Relaxed structures: InTa on amorphous HfO2

The learned potential PET-MAD made the oxide and the electrode by melting and quenching. DFT then relaxed the atoms toward forces of 0.1 eV/Å.

A periodic stack of oxide and electrode (Hf42In28O84Ta27), relaxed in r2SCAN:
181
Lattice="10.5 0 0 0 10.5 0 0 0 27.5217" pbc="T T T"
O 8.103 1.361 0.054
O 4.597 4.287 0.116
O 0.301 0.611 0.255
Hf 3.981 2.283 0.288
O 2.713 6.357 0.459
O 9.636 3.794 0.571
Hf 7.026 7.402 0.646
Hf 6.549 0.242 0.676
Hf 7.64 3.253 0.685
O 2.517 8.928 0.914
O 5.408 9.022 0.961
O 5.215 6.599 1.114
O 8.054 9.226 1.103
O 5.851 2.204 1.352
O 0.459 5.765 1.409
O 0.108 8.639 1.377
Hf 1.011 3.828 1.602
O 3.283 0.96 1.663
O 8.537 6.626 1.834
Hf 1.295 10.405 1.839
O 3.055 3.587 2.078
Hf 1.62 7.305 2.059
O 6.751 4.514 2.194
Hf 4.786 4.908 2.208
O 0.986 1.99 2.473
O 6.584 0.236 2.71
O 8.312 2.603 2.678
Hf 9.038 8.555 2.893
O 9.916 10.498 2.921
O 3.469 8.027 3.06
Hf 5.176 9.265 3.21
Hf 8.424 4.963 3.391
O 6.837 8.175 3.352
Hf 3.176 1.903 3.518
O 10.339 4.043 3.645
O 2.212 5.833 3.556
O 4.828 3.258 3.744
O 0.239 7.699 3.685
Hf 9.867 1.772 3.819
Hf 6.577 2.068 3.764
O 2.084 0.046 3.86
O 5.053 5.85 3.976
O 4.765 0.635 4.27
O 8.529 6.546 4.535
O 7.236 4.033 4.68
O 8.09 1.305 4.934
O 2.077 2.733 4.916
Hf 3.519 7.074 4.859
O 8.77 9.032 4.899
Hf 1.562 4.632 5.037
O 4.979 8.48 5.157
Hf 5.383 4.443 5.526
Hf 7.026 7.777 5.501
O -0.001 1.004 5.592
O 1.959 8.109 5.645
Hf 10.21 7.474 5.739
O 3.378 5.19 5.846
Hf 1.632 10.137 5.8
O 5.658 2.394 5.973
O 0.356 5.645 6.168
Hf 5.188 0.509 6.368
O 6.196 6.078 6.4
O 6.826 9.797 6.42
Hf 8.835 10.471 6.354
O 3.292 0.152 6.651
O 10.494 9.282 6.776
O 8.485 7.477 6.918
In 7.658 5.874 8.182
In 9.742 4.106 8.966
In 5.331 1.492 9.249
In 1.357 1.972 9.192
In 0.961 9.74 9.548
In 8.379 0.733 9.595
In 3.85 3.766 9.567
In 3.852 9.17 9.626
In 6.927 7.803 10.116
In 3.146 6.523 10.153
In 0.102 6.768 10.163
Ta 1.258 4.177 11.041
Ta 5.95 10.169 11.281
Ta 9.363 9.038 11.382
In 6.619 5.431 11.598
Ta 3.121 1.925 12
Ta 5.925 2.523 12.007
Ta 0.364 1.192 12.18
In 8.945 3.434 12.213
Ta 2.39 9.716 12.169
Ta 3.875 4.664 12.35
Ta 8.043 0.647 12.723
Ta 1.644 6.787 12.76
Ta 4.47 7.681 12.761
Ta 9.448 6.434 12.918
Ta 7.225 8.279 13.142
Ta 4.985 0.089 13.698
Ta 1.328 3.84 13.678
Ta 10.163 9.255 13.898
Ta 1.94 0.999 14.486
Ta 4.167 2.934 14.514
In 6.316 5.42 14.536
Ta 6.922 2.44 14.709
Ta 3.376 5.899 14.773
Ta 9.714 1.554 14.854
In 2.591 8.751 14.94
In 9.171 4.422 15.311
Ta 0.627 6.6 15.292
Ta 5.558 8.188 15.365
Ta 7.593 10.169 15.382
Ta 8.458 7.475 15.507
Ta 5.104 0.93 16.24
In 1.981 4.098 16.582
Ta 10.38 9.745 16.563
In 5.082 3.775 17.144
In 2.693 0.045 17.47
In 7.918 1.538 17.506
In 3.475 7.017 17.493
In 0.497 1.97 17.564
In 6.534 6.371 17.551
In 9.667 6.199 17.891
In 5.511 9.33 18.2
In 8.298 8.973 18.391
In 7.992 4.044 18.748
In 1.182 8.109 18.754
O 3.825 1.353 20.733
O 8.206 4.841 20.809
O 0.947 7.168 20.789
Hf 9.421 6.541 21.12
O 8.635 8.313 21.083
Hf 2.442 2.538 21.455
O 6.611 10.484 21.47
O 2.873 4.474 21.59
O 0.581 2.209 21.831
Hf 5.212 1.135 22.133
O 5.732 3.294 22.226
Hf 2.07 6.325 22.248
Hf 8.022 9.544 22.523
Hf 7.445 4.42 22.588
O 0.153 5.7 22.586
O 10.079 10.223 22.617
O 4.119 6.414 22.783
O 8.136 6.293 22.868
O 4.162 9.973 23.142
O 3.394 2.323 23.191
Hf 4.227 4.333 23.333
Hf 10.003 1.614 23.383
O 8.97 3.483 23.387
O 8.037 0.975 23.485
O 2.136 8.004 23.459
O 6.447 8.372 23.616
Hf 4.415 8.093 23.928
O 2.146 5.106 24.117
O 6.109 5.136 24.102
O 9.142 8.495 24.113
Hf 0.641 9.201 24.085
O 5.636 1.309 24.219
Hf 10.453 4.784 24.339
O 1.555 0.502 24.429
Hf 7.8 7.21 24.737
O 0.517 2.941 24.759
Hf 3.914 0.564 24.914
O 4.136 3.906 25.308
O 8.832 5.494 25.316
Hf 7.32 1.26 25.405
O 9.599 0.825 25.459
O 3.887 6.643 25.68
O 4.04 9.178 25.671
O 0.477 8.954 26.001
Hf 5.883 4.944 26.107
Hf 0.956 1.602 26.156
O 6.972 3.196 26.163
Hf 2.655 5.137 26.211
O 0.664 5.564 26.154
O 6.292 7.07 26.206
O 7.4 9.913 26.204
O 2.862 1.21 26.49
O 5.289 1.024 26.699
O 8.744 7.615 26.777
Hf 9.407 9.675 26.983
O 1.859 3.331 27.297
Hf 9.534 5.816 27.378
Hf 3.938 7.928 27.415
O 7.477 5.275 27.484

A periodic stack of oxide and electrode (Hf42In28O84Ta27), relaxed in r2SCAN:
181
Lattice="10.5 0 0 0 10.5 0 0 0 27.3278" pbc="T T T"
Hf 0.626 4.085 0.011
Hf 0.667 0.52 0.217
O 9.17 8.011 0.164
O 6.969 9.345 0.197
O 4.31 9.65 0.228
O 5.247 4.097 0.258
O 9.085 0.966 0.578
O 7.657 5.915 0.55
Hf 4.181 5.788 0.715
O 2.807 7.33 0.672
Hf 7.559 3.968 1.087
Hf 0.586 7.591 1.073
O 5.197 1.55 1.221
Hf 3.483 2.888 1.19
Hf 7.469 7.761 1.309
O 5.394 7.301 1.724
O 1.511 3.387 1.778
O 9.466 3.554 1.811
Hf 3.852 8.78 2.015
O 1.891 9.092 2.136
O 0.469 0.755 2.25
O 3.848 4.763 2.405
O 0.299 6.072 2.43
Hf 8.972 1.292 2.588
O 7.286 2.555 2.637
O 9.932 8.541 2.563
O 6.792 5.016 2.846
O 7.381 0.021 2.968
O 3.725 2.238 3.074
Hf 5.635 1.396 3.215
O 4.548 10.139 3.247
O 7.672 7.622 3.308
Hf 0.361 4.004 3.421
Hf 0.789 9.757 3.671
O 3.682 7.777 3.81
Hf 9.643 7.038 4.022
Hf 5.841 6.487 4.071
O 9.389 2.597 4.274
Hf 3.446 3.894 4.309
O 9.54 0.109 4.403
O 9.373 5.098 4.407
O 1.622 2.704 4.534
Hf 7.607 3.97 4.484
O 1.771 5.142 4.493
O 5.582 3.057 4.574
O 0.9 7.892 4.675
Hf 7.567 9.439 4.772
O 2.284 10.414 4.865
O 4.267 5.615 5.053
O 5.908 8.335 5.08
O 5.978 0.496 5.16
Hf 2.628 6.884 5.191
Hf 4.238 9.569 5.331
O 6.912 5.57 5.378
O 8.836 8.027 5.592
Hf 9.166 1.431 6.074
Hf 2.19 1.555 6.051
O 7.549 2.674 6.184
O 3.631 3.034 6.213
Hf 5.458 2.08 6.422
O 3.302 8.223 6.446
O 8.111 10.336 6.521
O 3.998 0.605 6.697
O 0.443 1.5 6.899
In 8.7 8.466 7.787
In 5.867 8.029 8.649
In 4.442 5.04 8.651
In 5.781 2.492 9.412
In 8.605 0.811 9.591
Ta 2.982 7.085 9.958
In 7.565 5.395 10.07
In 3.541 10.055 10.129
In 9.946 3.269 10.488
Ta 8.378 8.249 10.672
Ta 2.145 4.584 10.782
Ta 0.05 6.324 10.788
Ta 6.333 10.268 11.083
In 0.935 9.156 11.197
Ta 5.412 7.357 11.382
Ta 4.987 4.712 11.7
Ta 7.36 2.636 11.915
Ta 4.491 1.915 12.021
In 1.433 1.806 12.274
Ta 9.026 0.051 12.475
Ta 2.457 6.784 12.59
Ta 0.216 4.704 13.045
In 7.765 5.53 13.027
Ta 4.304 9.425 12.982
Ta 7.133 8.411 13.229
Ta 10.042 7.587 13.292
Ta 3.061 3.985 13.416
Ta 6.487 0.698 13.724
Ta 8.995 2.328 14.094
Ta 4.789 6.45 14.113
Ta 5.857 3.439 14.174
In 0.834 0.035 14.512
Ta 3.706 1.211 14.598
Ta 2.806 8.476 14.967
Ta 8.534 9.814 15.118
Ta 1.142 3.089 15.206
Ta 1.752 5.888 15.179
Ta 5.563 9.129 15.484
In 7.474 6.97 15.745
In 9.456 4.77 15.913
Ta 3.82 3.754 16.114
In 10.457 7.878 16.343
In 6.149 1.466 16.478
In 9.602 1.508 16.758
In 3.94 6.705 17.012
In 1.954 1.261 17.263
In 6.262 4.731 17.346
In 3.955 9.896 17.667
In 1.507 4.509 17.9
In 7.901 9.405 18.004
In 8.57 6.281 18.501
In 4.212 2.519 18.674
In 5.893 7.597 19.087
In 9.415 1.014 19.567
In 9.517 3.855 19.703
O 1.259 7.278 20.423
O 0.955 0.43 20.524
O 3.647 5.394 20.675
O 4.029 2 20.766
Hf 1.768 5.415 20.879
O 9.029 8.501 21.345
Hf 0.646 8.974 21.252
O 1.327 3.313 21.406
Hf 5.259 5.904 21.642
Hf 2.228 1.492 21.699
O 6.187 4.082 21.676
O 7.672 1.692 21.827
O 9.371 4.405 21.907
Hf 5.676 1.974 22.109
O 2.419 9.728 22.235
Hf 8.17 10.271 22.199
O 5.925 10.412 22.253
O 4.951 7.811 22.569
O 7.116 6.292 22.798
O 1.71 5.329 22.931
O 0.477 7.843 22.909
O 10.073 10.24 22.992
Hf 8.973 7.346 23.078
Hf 4.27 9.62 23.121
O 3.886 1.288 23.204
Hf 7.722 4.214 23.165
Hf 0.32 3.764 23.316
O 4.471 5.581 23.545
O 1.427 2.001 23.591
O 7.762 8.889 23.709
O 6.322 2.739 23.86
O 9.101 2.855 24.133
O 9.245 5.518 24.13
Hf 5.759 6.997 24.437
Hf 0.72 9.184 24.453
Hf 2.694 5.492 24.711
O 2.11 7.457 24.907
O 4.895 8.876 24.927
O 2.581 10.128 24.935
O 3.649 3.605 25.049
O 9.71 7.881 25.012
Hf 2.828 1.728 25.076
O 6.814 4.977 25.055
O 1.081 4.322 25.184
O 7.402 0.476 25.513
Hf 5.59 3.46 25.574
O 4.761 1.456 25.717
O 7.279 7.377 25.729
O 9.982 10.469 25.698
Hf 8.279 9.196 25.836
Hf 8.845 1.953 25.916
O 4.365 6.548 26.008
Hf 8.866 6.057 26.09
Hf 3.251 8.495 26.208
O 0.347 2.22 26.465
O 9.013 4.045 26.685
O 7.037 2.512 26.881
O 1.255 9.123 26.907
Hf 5.881 0.509 27.008
O 0.204 6.056 27.055
O 2.533 1.513 27.262
O 2.672 4.63 27.278

A periodic stack of oxide and electrode (Hf42In28O84Ta27), relaxed in r2SCAN:
181
Lattice="10.5 0 0 0 10.5 0 0 0 27.3164" pbc="T T T"
Hf 8.464 9.231 0.132
O 9.891 7.766 0.397
O 1.876 0.038 0.513
O 4.469 0.219 0.538
Hf 5.602 6.659 0.454
O 1.565 5.031 0.852
O 7.134 0.606 1.046
O 1.952 7.768 1.014
O 6.898 8.33 0.988
O 4.944 3.142 1.152
O 7.095 5.496 1.336
O 4.385 8.313 1.303
O 10.441 2.03 1.566
O 2.549 2.773 1.589
O 9.551 4.712 1.555
O 9.59 9.886 1.771
O 4.175 5.811 1.939
Hf 2.796 0.784 2.231
Hf 5.787 9.751 2.189
Hf 0.748 3.81 2.321
Hf 0.109 8.173 2.449
Hf 8.668 1.214 2.463
O 7.759 2.962 2.651
Hf 3.223 7.484 2.812
Hf 4.386 3.9 2.942
O 4.524 0.533 3.014
O 2.028 9.431 3.04
Hf 8.048 4.927 3.173
O 9.122 6.917 3.192
O 1.357 6.616 3.268
O 7.364 10.288 3.43
O 2.375 4.187 3.683
O 5.072 8.464 3.668
O 5.925 4.882 3.763
O 2.005 1.46 3.964
O 9.924 3.874 3.997
O 9.492 1.052 4.334
O 10.338 8.896 4.389
O 4.615 2.661 4.599
O 3.269 7.192 4.832
Hf 1.252 10.281 4.927
Hf 1.856 5.737 5.14
O 7.828 5.701 5.157
Hf 9.172 7.257 5.233
Hf 7.848 10.45 5.343
Hf 2.665 2.768 5.568
Hf 4.577 8.751 5.577
Hf 9.854 2.662 5.685
O 3.626 4.789 5.815
Hf 5.648 5.381 5.752
O 5.854 10.447 5.773
O 2.801 9.644 5.874
O 0.301 6.589 6.025
O 1.063 3.923 6.058
O 0.8 1.372 6.172
O 7.882 1.817 6.165
O 8.278 8.75 6.164
Hf 5.611 2.017 6.342
O 5.448 7.229 6.48
O 6.098 3.869 6.867
O 3.749 2.031 6.997
In 1.322 4.898 8.797
In 8.969 3.602 8.961
In 3.877 6.043 9.206
In 5.399 0.746 9.261
In 6.813 7.26 9.36
In 6.183 4.26 9.731
In 0.891 0.466 9.958
In 3.338 3.018 10.235
In 3.95 8.682 10.165
In 9.138 8.799 10.289
In 8.575 1.174 10.985
Ta 0.552 3.13 11.026
In 9.703 6.112 11.519
Ta 3.307 0.447 11.778
Ta 5.586 2.152 11.832
In 2.199 5.647 11.95
In 6.198 9.706 11.884
In 1.4 8.896 11.954
In 6.835 7.019 12.348
In 8.107 3.731 12.476
In 4.802 4.976 12.485
Ta 0.117 1.5 13.213
Ta 9.324 8.998 13.442
Ta 2.826 2.526 13.495
Ta 0.293 4.25 13.615
Ta 7.618 1.065 13.734
Ta 3.802 8.043 13.813
Ta 4.835 0.401 14.116
Ta 0.909 7.082 14.113
Ta 8.677 6.207 14.37
Ta 5.708 3.219 14.514
Ta 2.032 10.211 14.657
Ta 6.933 8.785 14.829
Ta 2.945 4.819 15.074
Ta 5.572 6.229 15.116
Ta 8.602 3.317 15.385
In 9.608 0.457 15.684
Ta 1.033 2.605 15.812
Ta 9.852 8.15 16.076
Ta 3.666 1.781 16.226
Ta 6.652 1.06 16.288
Ta 0.129 5.293 16.325
Ta 4.518 9.152 16.259
Ta 2.329 7.295 16.364
Ta 7.561 5.839 16.844
Ta 5.515 3.831 17.102
In 1.62 10.159 17.521
In 7.136 8.742 17.74
In 2.617 4.4 17.914
In 4.755 6.604 17.921
In 8.01 3.305 18.366
In 8.947 0.504 18.481
In 4.937 1.007 18.588
In 9.628 6.728 18.7
In 0.367 2.73 18.989
O 0.24 7.748 20.249
O 1.374 1.26 20.635
Hf 1.163 9.509 20.633
O 5.253 0.702 20.897
O 3.212 9.648 20.88
O 4.032 3.204 21.122
O 7.095 8.441 21.154
Hf 3.258 1.264 21.331
O 10.257 3.177 21.291
O 8.88 5.834 21.257
O 4.98 6.895 21.373
O 9.956 10.317 21.422
O 6.436 4.453 21.521
O 7.742 2.115 21.593
Hf 5.119 9.104 21.616
Hf 3.907 5.149 21.7
O 2.035 5.663 21.779
Hf 6.932 6.493 21.945
Hf 0.298 6.632 22.009
Hf 5.871 2.469 22.091
Hf 8.539 3.908 22.062
Hf 8.35 9.581 22.391
Hf 0.114 1.607 22.486
O 1.282 8.339 22.539
O 1.984 0.443 22.885
O 6.427 10.097 22.992
O 4.201 1.65 23.141
O 9.127 7.879 23.064
O 4.157 8.799 23.357
O 4.557 4.802 23.538
O 1.486 2.825 23.639
O 7.587 5.24 23.617
O 9.054 0.513 23.688
O 9.388 2.986 23.713
O 10.277 5.598 23.683
O 6.558 7.495 23.709
O 6.64 2.787 23.974
Hf 2.259 9.229 24.046
Hf 2.886 1.645 24.682
Hf 8.413 6.763 24.684
Hf 5.82 9.188 24.795
Hf 0.425 4.077 24.87
Hf 5.81 4.41 25.012
Hf 8.215 1.753 25.062
O 1.254 0.352 25.223
O 3.729 10.257 25.31
O 7.864 8.535 25.605
O 6.533 0.526 25.651
O 1.904 5.194 25.72
O 1.92 8.091 25.722
O 4.372 2.726 25.826
O 9.696 5.694 26.116
O 7.052 5.837 26.095
O 1.809 2.674 26.247
O 9.688 2.996 26.206
O 4.931 8.051 26.233
O 9.181 0.46 26.492
O 7.099 3.14 26.499
O 4.631 5.234 26.594
Hf 0.483 1.225 26.942
Hf 0.997 6.625 26.93
Hf 3.267 9.12 27.079
Hf 5.724 1.683 27.227
Hf 3.111 3.988 27.202
Hf 8.361 4.608 27.282
